Relaxed structures from a DFT study of N on O's site next to a vacancy of O in Al2O3 (C2/m)

They can include metastable forms and reference structures, such as a clean host or a free molecule. Learned potentials proposed many of the starting structures, and made any amorphous part.

A periodic cell (Al76NO112, charge -1), relaxed in r2SCAN:
189
Lattice="1.3651 11.64 -5.4524 -10.4439 5.82 -5.4524 3.1743 7.275 10.9047" pbc="T T T"
Al -8.426 14.552 -9.292
Al -8.425 17.458 -9.295
O -8.037 11.667 -7.606
O -8.023 14.558 -7.587
O -8.014 17.464 -7.587
Al -5.198 13.092 -7.061
Al -5.198 16.009 -7.066
O -4.237 11.654 -6.8
O -4.259 14.555 -6.782
Al -8.267 10.19 -6.467
Al -2.419 14.554 -6.454
Al -8.329 13.092 -6.44
Al -8.328 16.003 -6.448
N -6.495 10.158 -5.78
O -0.597 11.639 -5.815
O -6.493 13.129 -5.83
O -6.492 16.012 -5.822
O -6.493 18.917 -5.826
O -8.556 8.665 -5.078
O -2.584 10.187 -5.101
O -8.517 11.687 -5.085
O -2.579 13.1 -5.088
O -8.488 14.564 -5.085
O -2.58 16.006 -5.089
Al -6.635 5.846 -4.466
Al -6.758 8.782 -4.509
Al -0.773 10.187 -4.452
Al -6.631 11.575 -4.494
Al -0.764 13.093 -4.456
Al -6.644 14.522 -4.462
Al -6.647 17.448 -4.462
Al -6.655 20.364 -4.454
O 1.079 10.186 -4.128
O -4.79 11.59 -4.093
O 1.064 13.083 -4.116
O -4.799 14.523 -4.127
O -4.807 17.447 -4.128
Al -3.923 7.434 -3.852
Al -3.94 10.035 -3.86
Al -3.87 13.047 -3.834
Al -3.872 15.984 -3.842
O -6.955 4.388 -3.323
O -6.92 7.318 -3.336
O -1.065 8.731 -3.318
O -6.998 10.161 -3.264
O -1.075 11.642 -3.316
O -6.955 13.072 -3.333
O -1.068 14.554 -3.318
O -6.96 15.993 -3.326
O -6.962 18.904 -3.325
O -6.969 21.817 -3.317
O -3.473 4.375 -2.135
O -3.481 7.275 -2.127
O -3.483 10.184 -2.128
O -3.465 13.096 -2.124
O -3.472 16.001 -2.132
O -3.473 18.913 -2.131
Al -0.646 5.818 -1.606
Al -6.558 7.285 -1.619
Al -0.668 8.735 -1.612
Al -6.56 10.186 -1.585
Al -0.672 11.642 -1.612
Al -6.569 13.088 -1.627
Al -0.669 14.551 -1.61
Al -6.566 15.999 -1.618
Al -0.664 17.462 -1.612
Al -6.568 18.909 -1.614
Al -6.57 21.818 -1.609
O 0.291 4.365 -1.32
O -5.631 5.826 -1.322
O 0.268 7.287 -1.32
O -5.621 8.732 -1.303
O 0.27 10.191 -1.321
O -5.629 11.643 -1.302
O 0.268 13.095 -1.319
O -5.63 14.545 -1.328
O 0.269 16.005 -1.32
O -5.627 17.455 -1.33
O -5.628 20.363 -1.327
Al -3.784 5.828 -1.007
Al -3.78 8.732 -1.002
Al -3.787 11.634 -1.007
Al 2.113 13.094 -0.995
Al -3.788 14.546 -0.995
Al -3.785 17.457 -0.996
Al -3.786 20.368 -0.991
O -1.951 2.918 -0.366
O -1.951 5.823 -0.364
O -1.955 8.735 -0.358
O -7.866 10.181 -0.354
O -1.958 11.641 -0.359
O -7.864 13.091 -0.373
O -1.957 14.552 -0.36
O -1.956 17.462 -0.367
O -3.943 7.275 0.373
O -3.946 10.186 0.377
O 1.958 11.642 0.366
O -3.946 13.098 0.373
O 1.957 14.546 0.368
O -3.947 16.006 0.366
O -3.945 18.918 0.366
O -3.949 21.829 0.371
Al -2.119 4.37 0.993
Al -2.118 7.278 0.999
Al -2.118 10.188 1
Al -8.024 11.634 0.997
Al -2.118 13.1 1.002
Al -2.113 16.013 1.009
Al -2.11 18.918 1.011
O -0.286 4.374 1.335
O -0.285 7.284 1.337
O -6.177 8.723 1.329
O -0.275 10.19 1.328
O -6.183 11.631 1.328
O -0.274 13.098 1.325
O -6.184 14.538 1.306
O -0.268 16.008 1.322
O -6.177 17.458 1.307
O -0.264 18.934 1.317
O -6.186 20.376 1.308
Al 0.624 2.904 1.62
Al 0.662 5.828 1.611
Al -5.238 7.266 1.613
Al 0.665 8.733 1.611
Al -5.24 10.179 1.618
Al 0.665 11.644 1.614
Al -5.246 13.088 1.611
Al 0.665 14.553 1.616
Al -5.252 15.997 1.601
Al 0.66 17.471 1.615
Al -5.252 18.92 1.601
O -2.437 5.823 2.135
O -2.435 8.735 2.138
O -2.431 11.643 2.136
O -2.426 14.555 2.139
O -2.401 17.464 2.135
O -2.42 20.384 2.131
O 1.046 2.906 3.323
O 1.054 5.82 3.323
O 1.066 8.732 3.319
O -4.842 10.183 3.326
O 1.068 11.643 3.32
O -4.854 13.084 3.32
O 1.087 14.546 3.315
O -4.882 15.973 3.302
O 1.086 17.46 3.312
O 1.083 20.379 3.318
Al -2.029 8.733 3.843
Al -2.026 11.645 3.842
Al -2.029 14.561 3.851
Al -2.034 17.459 3.878
O -1.092 7.277 4.129
O -1.089 10.187 4.128
O -7.002 11.635 4.129
O -1.088 13.097 4.121
O -7.015 14.532 4.127
O -1.06 15.991 4.138
Al 0.747 4.365 4.455
Al 0.75 7.276 4.455
Al 0.752 10.19 4.457
Al -5.158 11.64 4.464
Al 0.75 13.105 4.464
Al -5.176 14.543 4.454
Al 0.762 16.005 4.459
Al 0.748 18.911 4.458
O -3.32 8.736 5.089
O 2.584 10.183 5.081
O -3.319 11.64 5.086
O 2.589 13.087 5.085
O -3.332 14.521 5.08
O 2.586 16.003 5.088
O 0.589 5.819 5.818
O 0.594 8.736 5.816
O 0.596 11.644 5.817
O -5.316 13.086 5.825
O 0.602 14.537 5.809
Al 2.423 8.727 6.446
Al 2.426 11.642 6.45
Al -3.473 10.2 6.452
Al 2.411 14.549 6.454
O -1.628 10.22 6.776
O -1.625 13.162 6.771
Al -0.699 8.756 7.068
Al -0.7 11.698 7.063
O 2.107 7.269 7.578
O 2.121 10.184 7.584
O 2.125 13.09 7.59
Al 2.494 7.265 9.29
Al 2.526 10.188 9.295
